Relaxed structures: Pmn21 AgCu2PS4(010) on 6H SiC(10-10)

2 cells of AgCu2PS4(010) on 2 of SiC(10-10), with [001] along [1-210]; the film is strained by +0.0% and −0.5% in the plane and +0.4% along its normal. The learned potential PET-MAD placed the film on the substrate, for up to three pairs of terminations. DFT then relaxed up to 6 Å on each side of the interface, with the rest of the substrate held and the rest of the film rigid, and the same atoms of each slab alone.

The interface (12 Ag, 84 C, 24 Cu, 12 P, 48 S and 84 Si atoms), relaxed in r2SCAN+rVV10:
264
Lattice="6.1485 0 0 0 15.0858 0 0 0 50.4" pbc="T T F"
Si 1.536 0.103 7.025
Si 4.611 0.103 7.025
C 1.539 1.813 6.954
C 4.613 1.813 6.954
Si 0 2.552 7.597
Si 3.075 2.552 7.597
C 0.001 14.342 7.608
C 3.075 14.342 7.608
Si 3.072 12.49 7.705
Si 6.147 12.49 7.705
C 3.072 4.348 7.83
C 6.146 4.348 7.83
Si 1.535 5.103 8.443
Si 4.609 5.103 8.443
C 1.536 11.892 8.576
C 4.61 11.892 8.576
C 1.534 6.904 8.698
C 4.608 6.904 8.698
Si 1.535 10.034 8.717
Si 4.609 10.034 8.717
Si 3.071 7.5 9.415
Si 6.146 7.5 9.415
Si 0.001 0.03 9.49
Si 3.075 0.03 9.49
C 0.002 1.878 9.478
C 3.076 1.878 9.478
C 3.072 9.418 9.489
C 6.146 9.418 9.489
Si 1.538 2.534 10.334
Si 4.612 2.534 10.334
C 1.538 14.433 10.331
C 4.612 14.433 10.331
C 1.538 4.403 10.359
C 4.612 4.403 10.359
Si 1.536 12.566 10.375
Si 4.611 12.566 10.375
Si 0 5.029 11.218
Si 3.074 5.029 11.218
C -0.001 11.932 11.236
C 3.074 11.932 11.236
C 3.073 6.921 11.263
C 6.148 6.921 11.263
Si 3.073 10.047 11.283
Si 6.147 10.047 11.283
Si 1.537 0.019 12.134
Si 4.612 0.019 12.134
C 1.537 1.891 12.13
C 4.612 1.891 12.13
Si 1.536 7.52 12.123
Si 4.61 7.52 12.123
C 1.536 9.431 12.132
C 4.61 9.431 12.132
Si 0 2.519 13.016
Si 3.074 2.519 13.016
C 0 4.405 13.016
C 3.074 4.405 13.016
Si 0 12.574 13.016
Si 3.074 12.574 13.016
C 0 14.459 13.016
C 3.074 14.459 13.016
Si 1.537 5.031 13.903
Si 4.611 5.031 13.903
C 1.537 6.916 13.903
C 4.611 6.916 13.903
Si 1.537 10.062 13.903
Si 4.611 10.062 13.903
C 1.537 11.948 13.903
C 4.611 11.948 13.903
Si 0 0.004 14.791
Si 3.074 0.004 14.791
C 0 1.895 14.791
C 3.074 1.895 14.791
Si 0 7.547 14.791
Si 3.074 7.547 14.791
C 0 9.438 14.791
C 3.074 9.438 14.791
Si 1.537 2.519 15.678
Si 4.611 2.519 15.678
C 1.537 4.405 15.678
C 4.611 4.405 15.678
Si 1.537 12.574 15.678
Si 4.611 12.574 15.678
C 1.537 14.459 15.678
C 4.611 14.459 15.678
Si 0 5.031 16.566
Si 3.074 5.031 16.566
C 0 6.916 16.566
C 3.074 6.916 16.566
Si 0 10.062 16.566
Si 3.074 10.062 16.566
C 0 11.948 16.566
C 3.074 11.948 16.566
Si 1.537 0.004 17.453
Si 4.611 0.004 17.453
C 1.537 1.895 17.453
C 4.611 1.895 17.453
Si 1.537 7.547 17.453
Si 4.611 7.547 17.453
C 1.537 9.438 17.453
C 4.611 9.438 17.453
Si 0 2.519 18.341
Si 3.074 2.519 18.341
C 0 4.405 18.341
C 3.074 4.405 18.341
Si 0 12.574 18.341
Si 3.074 12.574 18.341
C 0 14.459 18.341
C 3.074 14.459 18.341
Si 1.537 5.031 19.228
Si 4.611 5.031 19.228
C 1.537 6.916 19.228
C 4.611 6.916 19.228
Si 1.537 10.062 19.228
Si 4.611 10.062 19.228
C 1.537 11.948 19.228
C 4.611 11.948 19.228
C 3.067 1.888 20.098
C 6.144 1.889 20.103
Si 0.001 7.545 20.106
Si 3.077 7.548 20.111
C 0.001 9.444 20.122
C 3.077 9.446 20.134
Si 0 15.079 20.115
Si 3.069 15.08 20.105
Si 1.535 2.515 20.968
Si 4.6 2.515 20.957
C 1.534 4.394 21.014
C 4.599 4.39 21.013
Si 1.541 12.58 21.028
Si 4.597 12.575 21.031
C 1.539 14.459 21.001
C 4.604 14.452 20.981
Si 3.069 5.005 21.915
Si 6.135 4.985 21.906
C 0.005 6.881 21.873
C 3.085 6.898 21.88
Si 0.001 10.095 21.898
Si 3.088 10.093 21.921
C 0.004 11.993 21.939
C 3.057 11.984 21.97
C 1.531 1.867 22.726
C 4.59 1.869 22.701
Si 1.537 7.535 22.73
Si 4.636 7.56 22.737
Si 4.562 15.074 22.744
C 1.53 9.445 22.773
C 4.641 9.45 22.787
Si 1.581 15.076 22.784
Si 3.06 2.446 23.596
Si 6.128 2.388 23.58
C 6.136 14.55 23.645
C 6.11 4.271 23.71
C 3.085 14.552 23.733
C 3.049 4.303 23.752
Si 6.08 12.62 23.76
Si 3.108 12.665 23.83
C 1.533 6.8 24.469
C 4.656 6.854 24.468
Si 1.479 4.937 24.551
Si 4.587 4.981 24.633
Si 1.561 10.045 24.556
Si 4.622 10.11 24.597
C 1.505 11.972 24.649
C 4.605 11.962 24.622
S 6.043 0.619 25.105
Si 3.091 7.534 25.109
Cu 3.493 0.829 25.3
C 3.086 9.307 25.255
Si 0.024 7.443 25.422
C 0.046 9.368 25.41
S 1.194 12.663 26.36
Cu 4.793 12.601 26.499
S 0.977 4.512 26.73
Cu 4.722 4.549 26.863
S 3.753 2.527 27.027
Cu 3.359 8.563 27.115
S 0.285 9.538 27.211
Ag 1.547 0.025 27.341
P 1.684 2.535 27.501
Ag 0.891 6.902 27.663
S 3.615 10.73 27.842
P 1.606 11.048 27.807
S 4.067 14.258 27.842
S 3.802 6.577 28.043
Ag 4.899 3.144 29.323
S 1.29 3.071 29.508
S 1.042 10.957 29.792
S 0.662 14.508 29.768
P 4.707 14.461 29.782
P 4.558 6.78 29.986
S 0.508 6.904 30.136
Ag 4.754 10.614 30.124
S 4.003 1.092 30.74
Cu 1.649 4.993 30.715
Cu 1.515 8.893 30.706
Cu 1.701 1.196 30.769
S 3.94 5.055 30.903
S 3.761 8.445 30.931
Cu 1.732 12.881 30.873
S 3.963 12.889 30.938
S 0.823 1.455 32.882
S 0.825 4.8 32.878
S 0.823 8.998 32.882
S 0.825 12.343 32.878
Cu 4.712 1.222 33.023
Cu 4.721 5.033 33.031
Cu 4.712 8.765 33.023
Cu 4.721 12.576 33.031
S 3.642 3.128 33.63
S 3.642 10.671 33.63
P 1.584 3.128 33.832
P 1.584 10.671 33.832
Ag 1.622 6.899 34.087
Ag 1.622 14.441 34.087
S 4.118 6.899 34.189
S 4.118 14.442 34.189
S 1.043 3.129 35.833
S 1.043 10.672 35.833
Ag 4.696 3.132 35.938
Ag 4.696 10.675 35.938
P 4.659 6.9 36.191
P 4.659 14.443 36.191
S 0.568 6.9 36.393
S 0.568 14.443 36.393
Cu 1.642 1.264 36.996
Cu 1.642 4.994 36.996
Cu 1.642 8.806 36.996
Cu 1.642 12.537 36.996
S 3.898 1.03 37.14
S 3.897 5.23 37.146
S 3.898 8.573 37.14
S 3.897 12.773 37.146
S 0.81 1.438 39.13
S 0.812 4.83 39.129
S 0.81 8.981 39.13
S 0.812 12.373 39.129
Cu 4.692 1.195 39.301
Cu 4.697 5.057 39.313
Cu 4.692 8.738 39.301
Cu 4.697 12.6 39.313
S 3.645 3.126 39.843
S 3.645 10.669 39.843
P 1.584 3.133 40.031
P 1.584 10.676 40.031
Ag 1.6 6.905 40.489
S 4.147 6.902 40.5
Ag 1.6 14.448 40.489
S 4.147 14.445 40.5
S 0.988 3.135 42.022
S 0.988 10.678 42.022
Ag 4.612 3.155 42.214
Ag 4.612 10.698 42.214
P 4.624 6.91 42.561
P 4.624 14.453 42.561
Cu 1.791 1.158 42.658
Cu 1.792 5.111 42.664
Cu 1.791 8.701 42.658
Cu 1.792 12.654 42.664
S 0.539 6.907 42.967
S 0.539 14.45 42.967
S 3.862 1.045 43.452
S 3.858 5.243 43.474
S 3.862 8.588 43.452
S 3.858 12.786 43.474

The strained slab of Pmn21 AgCu2PS4(010) alone (12 Ag, 24 Cu, 12 P and 48 S atoms), relaxed in r2SCAN+rVV10:
96
Lattice="6.1485 0 0 0 15.0858 0 0 0 30.24" pbc="T T F"
S 0.699 1.479 6.677
S 0.701 4.841 6.68
S 0.699 9.022 6.677
S 0.701 12.384 6.68
S 3.517 3.158 7.186
S 3.517 10.701 7.186
Cu 4.767 1.375 7.452
Cu 4.768 4.94 7.452
Cu 4.767 8.918 7.452
Cu 4.768 12.483 7.452
P 1.438 3.159 7.587
P 1.438 10.702 7.587
Ag 1.464 6.934 7.916
Ag 1.464 14.477 7.916
S 3.974 6.929 8.086
S 3.974 14.472 8.086
S 0.977 3.157 9.642
Ag 4.574 3.159 9.631
S 0.977 10.7 9.642
Ag 4.574 10.702 9.631
P 4.564 6.929 10.078
P 4.564 14.472 10.078
S 0.473 6.928 10.272
S 0.473 14.471 10.272
Cu 1.539 1.311 10.831
Cu 1.541 5.003 10.829
Cu 1.539 8.854 10.831
Cu 1.541 12.546 10.829
S 3.803 1.086 10.986
S 3.804 5.23 10.99
S 3.803 8.629 10.986
S 3.804 12.773 10.99
S 0.729 1.484 12.988
S 0.731 4.829 12.984
S 0.729 9.027 12.988
S 0.731 12.372 12.984
Cu 4.619 1.25 13.129
Cu 4.627 5.062 13.137
Cu 4.619 8.793 13.129
Cu 4.627 12.605 13.137
S 3.548 3.157 13.736
S 3.548 10.7 13.736
P 1.491 3.156 13.938
P 1.491 10.699 13.938
Ag 1.528 6.927 14.193
Ag 1.528 14.47 14.193
S 4.024 6.928 14.295
S 4.024 14.471 14.295
S 0.949 3.158 15.939
S 0.949 10.7 15.939
Ag 4.602 3.16 16.044
Ag 4.602 10.703 16.044
P 4.565 6.928 16.297
P 4.565 14.471 16.297
S 0.474 6.929 16.499
S 0.474 14.472 16.499
Cu 1.548 1.292 17.102
Cu 1.548 5.023 17.102
Cu 1.548 8.835 17.102
Cu 1.548 12.566 17.102
S 3.804 1.059 17.246
S 3.804 8.601 17.246
S 3.803 5.259 17.252
S 3.803 12.802 17.252
S 0.716 1.467 19.236
S 0.718 4.859 19.235
S 0.716 9.01 19.236
S 0.718 12.402 19.235
Cu 4.598 1.223 19.407
Cu 4.603 5.085 19.419
Cu 4.598 8.766 19.407
Cu 4.603 12.628 19.419
S 3.551 3.154 19.949
S 3.551 10.697 19.949
P 1.491 3.162 20.137
P 1.491 10.704 20.137
Ag 1.507 6.934 20.595
S 4.053 6.931 20.606
Ag 1.507 14.477 20.595
S 4.053 14.474 20.606
S 0.894 3.163 22.128
S 0.894 10.706 22.128
Ag 4.518 3.183 22.32
Ag 4.518 10.726 22.32
P 4.53 6.939 22.667
P 4.53 14.481 22.667
Cu 1.697 1.186 22.764
Cu 1.698 5.139 22.77
Cu 1.697 8.729 22.764
Cu 1.698 12.682 22.77
S 0.445 6.936 23.073
S 0.445 14.479 23.073
S 3.768 1.073 23.558
S 3.764 5.272 23.58
S 3.768 8.616 23.558
S 3.764 12.815 23.58

The interface (12 Ag, 84 C, 24 Cu, 12 P, 48 S and 84 Si atoms), relaxed in r2SCAN+rVV10:
264
Lattice="6.1485 0 0 0 15.0858 0 0 0 50.4" pbc="T T F"
Si 1.538 5.045 7.035
Si 4.612 5.045 7.035
C 1.537 11.921 7.058
C 4.611 11.921 7.058
C 1.533 6.829 7.174
C 4.607 6.829 7.174
Si 1.532 10.199 7.304
Si 4.606 10.199 7.304
Si 3.07 7.479 7.857
Si 6.144 7.479 7.857
C 3.069 9.378 7.89
C 6.144 9.378 7.89
C 0.001 1.846 8.069
C 3.075 1.846 8.069
Si 3.073 0.132 8.195
Si 6.147 0.132 8.195
Si 1.537 2.516 8.769
Si 4.612 2.516 8.769
C 1.538 4.379 8.838
C 4.613 4.379 8.838
Si 1.536 12.536 8.767
Si 4.611 12.536 8.767
C 1.537 14.413 8.797
C 4.611 14.413 8.797
Si 0.001 5.031 9.702
Si 3.075 5.031 9.702
C 3.073 6.912 9.714
C 6.147 6.912 9.714
Si 3.073 10.065 9.73
Si 6.147 10.065 9.73
C 3.073 11.944 9.707
C 6.148 11.944 9.707
Si 1.537 0.032 10.627
Si 4.611 0.032 10.627
C 1.537 1.903 10.616
C 4.611 1.903 10.616
Si 1.535 7.527 10.584
Si 4.609 7.527 10.584
C 1.536 9.428 10.587
C 4.61 9.428 10.587
Si -0.001 2.523 11.48
Si 3.074 2.523 11.48
C 0.001 4.409 11.486
C 3.075 4.409 11.486
Si 0 12.567 11.478
Si 3.074 12.567 11.478
C 0 14.45 11.477
C 3.074 14.45 11.477
Si 1.537 5.031 12.37
Si 4.611 5.031 12.37
C 1.537 6.916 12.37
C 4.611 6.916 12.37
Si 1.537 10.062 12.37
Si 4.611 10.062 12.37
C 1.537 11.948 12.37
C 4.611 11.948 12.37
Si 0 0.004 13.257
Si 3.074 0.004 13.257
C 0 1.895 13.257
C 3.074 1.895 13.257
Si 0 7.547 13.257
Si 3.074 7.547 13.257
C 0 9.438 13.257
C 3.074 9.438 13.257
Si 1.537 2.519 14.145
Si 4.611 2.519 14.145
C 1.537 4.405 14.145
C 4.611 4.405 14.145
Si 1.537 12.574 14.145
Si 4.611 12.574 14.145
C 1.537 14.459 14.145
C 4.611 14.459 14.145
Si 0 5.031 15.032
Si 3.074 5.031 15.032
C 0 6.916 15.032
C 3.074 6.916 15.032
Si 0 10.062 15.032
Si 3.074 10.062 15.032
C 0 11.948 15.032
C 3.074 11.948 15.032
Si 1.537 0.004 15.919
Si 4.611 0.004 15.919
C 1.537 1.895 15.919
C 4.611 1.895 15.919
Si 1.537 7.547 15.919
Si 4.611 7.547 15.919
C 1.537 9.438 15.919
C 4.611 9.438 15.919
Si 0 2.519 16.807
Si 3.074 2.519 16.807
C 0 4.405 16.807
C 3.074 4.405 16.807
Si 0 12.574 16.807
Si 3.074 12.574 16.807
C 0 14.459 16.807
C 3.074 14.459 16.807
Si 1.537 5.031 17.694
Si 4.611 5.031 17.694
C 1.537 6.916 17.694
C 4.611 6.916 17.694
Si 1.537 10.062 17.694
Si 4.611 10.062 17.694
C 1.537 11.948 17.694
C 4.611 11.948 17.694
Si 0 0.004 18.582
Si 3.074 0.004 18.582
C 0 1.895 18.582
C 3.074 1.895 18.582
Si 0 7.547 18.582
Si 3.074 7.547 18.582
C 0 9.438 18.582
C 3.074 9.438 18.582
Si 1.537 2.519 19.469
Si 4.611 2.519 19.469
C 1.537 4.405 19.469
C 4.611 4.405 19.469
Si 1.537 12.574 19.469
Si 4.611 12.574 19.469
C 1.537 14.459 19.469
C 4.611 14.459 19.469
Si 3.074 5.039 20.331
C 3.074 11.929 20.348
Si 0.004 5.027 20.403
C 3.073 6.922 20.391
C 6.145 6.914 20.398
Si 3.069 10.051 20.358
Si 6.144 10.058 20.386
C 6.146 11.949 20.381
Si 4.618 -0.001 21.22
C 1.522 1.889 21.217
C 4.626 1.894 21.235
Si 1.531 15.082 21.219
Si 1.529 7.565 21.276
Si 4.612 7.57 21.281
C 1.551 9.445 21.266
C 4.585 9.456 21.273
C 3.08 14.414 22.035
Si 0.014 2.518 22.142
Si 3.062 2.506 22.062
C 3.082 4.4 22.056
Si 3.07 12.556 22.107
C 6.144 14.47 22.118
Si 6.146 12.587 22.163
C 0.022 4.396 22.258
C 1.548 11.948 23.047
Si 1.638 4.987 23.105
Si 4.554 4.975 23.073
C 1.526 6.863 23.143
C 4.619 6.854 23.144
Si 1.519 10.063 23.095
Si 4.61 10.083 23.108
C 4.592 11.994 23.078
C 3.031 1.748 23.741
Si 3.073 7.643 23.756
C 6.133 9.422 23.763
Si 3.03 15.019 23.77
Si 0.049 0.017 23.89
C 0.023 1.934 23.925
Si 6.146 7.675 23.87
C 3.068 9.416 23.928
C 3.849 4.086 24.639
Si 4.511 2.305 24.685
C 2.418 4.123 24.677
C 1.558 14.478 24.705
C 4.599 14.557 24.746
Si 1.619 12.67 24.768
Si 4.489 12.666 24.835
Si 1.626 2.358 24.883
Cu 3.031 8.636 25.843
S 0.001 11.896 26.03
S 4.425 0.659 26.185
S 6.004 7.973 26.183
Cu 2.074 0.489 26.369
Cu 3.68 4.883 26.402
Cu 3.032 12.037 26.493
S 6.017 4.764 26.623
S 2.723 6.766 27.184
P 0.627 6.466 27.427
Ag 0.694 2.354 27.496
Ag 0.814 9.943 27.549
S 3.328 10.228 27.742
S 2.589 13.817 27.817
P 0.595 14.478 27.807
S 3.21 3.084 27.969
S 0.223 6.737 29.45
Ag 3.86 6.713 29.463
P 3.811 10.438 29.82
S 5.911 10.519 29.848
Ag 3.942 14.404 29.803
S 5.948 3.04 29.884
P 3.849 3.095 29.862
S 0.239 14.417 29.861
Cu 0.812 4.883 30.716
Cu 0.803 8.652 30.67
Cu 0.791 12.355 30.718
Cu 0.875 1.306 30.815
S 3.09 8.766 30.801
S 3.055 12.091 30.799
S 3.1 1.433 30.878
S 3.096 4.751 30.867
S 6.127 0.896 32.844
S 6.125 5.094 32.847
S 6.127 8.439 32.844
S 6.125 12.636 32.847
Cu 3.875 1.129 32.996
Cu 3.866 4.86 32.989
Cu 3.875 8.672 32.996
Cu 3.866 12.403 32.989
S 2.796 6.767 33.596
S 2.796 14.309 33.596
P 0.738 6.766 33.797
P 0.738 14.309 33.797
Ag 0.776 2.994 34.052
Ag 0.776 10.537 34.052
S 3.272 2.995 34.155
S 3.272 10.538 34.155
S 0.197 6.768 35.799
S 0.197 14.31 35.799
Ag 3.849 6.77 35.904
Ag 3.849 14.313 35.904
P 3.812 2.996 36.156
P 3.812 10.539 36.156
S 5.87 2.996 36.358
S 5.87 10.539 36.358
Cu 0.796 1.09 36.961
Cu 0.796 4.902 36.961
Cu 0.796 8.633 36.961
Cu 0.796 12.445 36.961
S 3.051 1.326 37.111
S 3.052 4.669 37.106
S 3.051 8.869 37.111
S 3.052 12.211 37.106
S 6.114 0.926 39.095
S 6.112 5.077 39.096
S 6.114 8.469 39.095
S 6.112 12.62 39.096
Cu 3.851 1.152 39.279
Cu 3.846 4.833 39.266
Cu 3.851 8.695 39.279
Cu 3.846 12.376 39.266
S 2.799 6.764 39.808
S 2.799 14.307 39.808
P 0.738 6.772 39.996
P 0.738 14.315 39.996
Ag 0.754 3.001 40.454
S 3.301 2.998 40.465
Ag 0.754 10.544 40.454
S 3.301 10.541 40.465
S 0.142 6.774 41.987
S 0.142 14.316 41.987
Ag 3.766 6.793 42.179
Ag 3.766 14.336 42.179
P 3.778 3.006 42.526
P 3.778 10.549 42.526
Cu 0.946 1.206 42.629
Cu 0.945 4.796 42.623
Cu 0.946 8.749 42.629
Cu 0.945 12.339 42.623
S 5.841 3.003 42.932
S 5.841 10.546 42.932
S 3.012 1.339 43.439
S 3.016 4.683 43.417
S 3.012 8.882 43.439
S 3.016 12.226 43.417

The interface (12 Ag, 84 C, 24 Cu, 12 P, 48 S and 84 Si atoms), relaxed in r2SCAN+rVV10:
264
Lattice="6.1485 0 0 0 15.0858 0 0 0 50.4" pbc="T T F"
Si 3.066 12.787 6.691
Si 6.14 12.787 6.691
C 1.531 11.799 7.266
C 4.605 11.799 7.266
Si 1.53 9.98 7.512
Si 4.604 9.98 7.512
C 1.536 5.955 8.013
C 4.61 5.955 8.013
C 3.067 9.108 7.985
C 6.142 9.108 7.985
Si 0.001 0.016 8.22
Si 3.075 0.016 8.22
C 3.073 1.814 8.219
C 6.147 1.814 8.219
Si 3.071 7.008 8.241
Si 6.146 7.008 8.241
Si 1.535 2.582 8.823
Si 4.609 2.582 8.823
C 1.535 4.7 8.935
C 4.61 4.7 8.935
C 1.538 14.396 9.047
C 4.612 14.396 9.047
Si 1.537 12.525 9.106
Si 4.611 12.525 9.106
C 0 11.881 9.946
C 3.074 11.881 9.946
Si 3.073 5.052 10.021
Si 6.147 5.052 10.021
Si 3.074 9.995 9.982
Si 6.148 9.995 9.982
C 0.001 6.914 10.098
C 3.075 6.914 10.098
Si 1.538 0.061 10.819
Si 4.612 0.061 10.819
C 1.538 1.963 10.774
C 4.612 1.963 10.774
C 1.537 9.413 10.835
C 4.611 9.413 10.835
Si 1.537 7.526 10.895
Si 4.611 7.526 10.895
Si 0 2.513 11.7
Si 3.074 2.513 11.7
Si 0 12.585 11.746
Si 3.074 12.585 11.746
C 0.001 14.475 11.709
C 3.075 14.475 11.709
C 0 4.388 11.755
C 3.074 4.388 11.755
Si 1.537 5.031 12.629
Si 4.611 5.031 12.629
C 1.537 6.916 12.629
C 4.611 6.916 12.629
Si 1.537 10.062 12.629
Si 4.611 10.062 12.629
C 1.537 11.948 12.629
C 4.611 11.948 12.629
Si 0 0.004 13.517
Si 3.074 0.004 13.517
C 0 1.895 13.517
C 3.074 1.895 13.517
Si 0 7.547 13.517
Si 3.074 7.547 13.517
C 0 9.438 13.517
C 3.074 9.438 13.517
Si 1.537 2.519 14.404
Si 4.611 2.519 14.404
C 1.537 4.405 14.404
C 4.611 4.405 14.404
Si 1.537 12.574 14.404
Si 4.611 12.574 14.404
C 1.537 14.459 14.404
C 4.611 14.459 14.404
Si 0 5.031 15.292
Si 3.074 5.031 15.292
C 0 6.916 15.292
C 3.074 6.916 15.292
Si 0 10.062 15.292
Si 3.074 10.062 15.292
C 0 11.948 15.292
C 3.074 11.948 15.292
Si 1.537 0.004 16.179
Si 4.611 0.004 16.179
C 1.537 1.895 16.179
C 4.611 1.895 16.179
Si 1.537 7.547 16.179
Si 4.611 7.547 16.179
C 1.537 9.438 16.179
C 4.611 9.438 16.179
Si 0 2.519 17.067
Si 3.074 2.519 17.067
C 0 4.405 17.067
C 3.074 4.405 17.067
Si 0 12.574 17.067
Si 3.074 12.574 17.067
C 0 14.459 17.067
C 3.074 14.459 17.067
Si 1.537 5.031 17.954
Si 4.611 5.031 17.954
C 1.537 6.916 17.954
C 4.611 6.916 17.954
Si 1.537 10.062 17.954
Si 4.611 10.062 17.954
C 1.537 11.948 17.954
C 4.611 11.948 17.954
Si 0 0.004 18.841
Si 3.074 0.004 18.841
C 0 1.895 18.841
C 3.074 1.895 18.841
Si 0 7.547 18.841
Si 3.074 7.547 18.841
C 0 9.438 18.841
C 3.074 9.438 18.841
Si 1.537 2.519 19.729
Si 4.611 2.519 19.729
C 1.537 4.405 19.729
C 4.611 4.405 19.729
Si 1.537 12.574 19.729
Si 4.611 12.574 19.729
C 1.537 14.459 19.729
C 4.611 14.459 19.729
Si 0.004 5.038 20.6
Si 3.079 5.039 20.602
C -0.001 6.92 20.614
C 3.076 6.918 20.61
Si 3.068 10.072 20.635
Si 6.144 10.069 20.647
C 0.001 11.955 20.623
C 3.073 11.953 20.617
C 1.542 1.879 21.508
C 4.628 1.871 21.484
Si 1.542 7.57 21.492
Si 4.607 7.576 21.494
C 1.538 9.448 21.514
C 4.595 9.456 21.538
Si 1.543 15.063 21.522
Si 4.622 15.058 21.517
Si 3.099 2.5 22.346
Si 0 2.495 22.38
C 0.024 4.373 22.362
C 3.105 4.38 22.364
Si 0.031 12.556 22.434
Si 3.048 12.559 22.422
C 3.083 14.446 22.394
C 0.008 14.452 22.418
Si 1.563 4.986 23.226
Si 4.653 5.025 23.212
C 1.552 6.851 23.246
C 4.613 6.878 23.25
C 1.548 11.935 23.316
C 4.607 11.932 23.278
Si 1.543 10.046 23.373
Si 4.586 10.017 23.407
Si 0.015 7.571 24.017
C 3.134 1.901 24.109
C 0.01 9.334 24.059
C 6.123 1.912 24.203
Si 3.07 7.468 24.187
C 3.041 9.343 24.239
Si 0.012 15.068 24.233
Si 3.097 15.06 24.187
Si 1.587 2.437 25.002
Si 4.592 2.606 24.981
C 1.623 4.381 25.049
C 4.675 4.477 25.038
S 4.625 12.593 24.986
C 4.616 14.392 25.02
C 1.566 14.628 25.079
Cu 1.5 12.595 25.237
Si 3.129 5.388 25.625
Si 0.105 5.149 25.838
Cu 2.471 10.266 25.947
Cu 0.304 7.37 26.325
Cu 1.927 0.74 26.656
S 4.545 9.966 26.89
S 4.094 1.987 27.128
S 1.326 11.651 27.325
Ag 4.529 14.345 27.296
S 0.355 4.143 27.832
S 3.354 5.468 27.799
P 5.254 11.681 27.813
P 4.526 3.781 28.201
S 1.572 8.01 28.192
S 0.994 14.936 28.424
Ag 5.192 8.232 28.491
Ag 2.301 11.385 29.703
S 4.835 11.338 29.879
S 4.035 14.934 29.989
S 4.346 3.518 30.194
Ag 1.768 3.739 30.215
P 1.958 7.639 30.2
P 1.935 14.956 30.207
S 4.03 7.486 30.534
Cu 5.103 1.474 31.14
Cu 5.05 5.521 31.063
Cu 5.164 9.427 31.072
Cu 5.13 13.243 31.106
S 1.145 5.966 31.179
S 1.31 9.327 31.188
S 1.288 13.29 31.232
S 1.218 1.54 31.265
S 4.294 2.056 33.218
S 4.296 5.402 33.215
S 4.294 9.599 33.218
S 4.296 12.944 33.215
Cu 2.035 1.823 33.359
Cu 2.044 5.635 33.367
Cu 2.035 9.366 33.359
Cu 2.044 13.178 33.367
S 0.965 3.729 33.967
S 0.965 11.272 33.967
P 5.056 3.729 34.168
P 5.056 11.272 34.168
Ag 5.094 7.5 34.423
Ag 5.094 15.043 34.423
S 1.441 7.501 34.526
S 1.441 15.044 34.526
S 4.514 3.73 36.17
S 4.514 11.273 36.17
Ag 2.018 3.733 36.274
Ag 2.018 11.276 36.274
P 1.981 7.501 36.527
P 1.981 15.044 36.527
S 4.039 7.502 36.729
S 4.039 15.044 36.729
Cu 5.113 1.865 37.332
Cu 5.113 5.595 37.332
Cu 5.113 9.408 37.332
Cu 5.113 13.138 37.332
S 1.221 1.631 37.477
S 1.22 5.831 37.482
S 1.221 9.174 37.477
S 1.22 13.374 37.482
S 4.281 2.039 39.466
S 4.283 5.431 39.466
S 4.281 9.582 39.466
S 4.283 12.974 39.466
Cu 2.015 1.796 39.637
Cu 2.02 5.658 39.65
Cu 2.015 9.339 39.637
Cu 2.02 13.201 39.65
S 0.968 3.727 40.179
S 0.968 11.27 40.179
P 5.056 3.734 40.367
P 5.056 11.277 40.367
S 1.47 7.504 40.836
Ag 5.072 7.506 40.825
S 1.47 15.047 40.836
Ag 5.072 15.049 40.825
S 4.459 3.736 42.358
S 4.459 11.279 42.358
Ag 1.935 3.756 42.55
Ag 1.935 11.299 42.55
P 1.947 7.511 42.897
P 1.947 15.054 42.897
Cu 5.262 1.759 42.994
Cu 5.263 5.712 43
Cu 5.262 9.302 42.994
Cu 5.263 13.255 43
S 4.01 7.508 43.303
S 4.01 15.051 43.303
S 1.185 1.646 43.788
S 1.181 5.844 43.81
S 1.185 9.189 43.788
S 1.181 13.387 43.81
